Relaxed structures from a DFT study of gaseous SF2; name: sulfur difluoride

They can include metastable forms and fragments. An ion may have rearranged or come apart. Learned potentials proposed many of the starting structures.

The neutral form of SF2 (2 F and 1 S atoms, singlet), relaxed in ωB97X-D3(BJ):
3
pbc="F F F"
S 0.405 0.471 0.309
F -1.172 0.446 0.077
F 0.767 -0.917 -0.386

The cation of SF2 (2 F and 1 S atoms, charge +1, doublet), relaxed in ωB97X-D3(BJ):
3
pbc="F F F"
S 0.365 0.431 0.287
F -1.13 0.433 0.089
F 0.765 -0.864 -0.376

The anion of SF2 (2 F and 1 S atoms, charge -1, doublet), relaxed in ωB97X-D3(BJ):
3
pbc="F F F"
S -0.003 0.001 -0.018
F -1.463 1.047 0.324
F 1.466 -1.048 -0.306
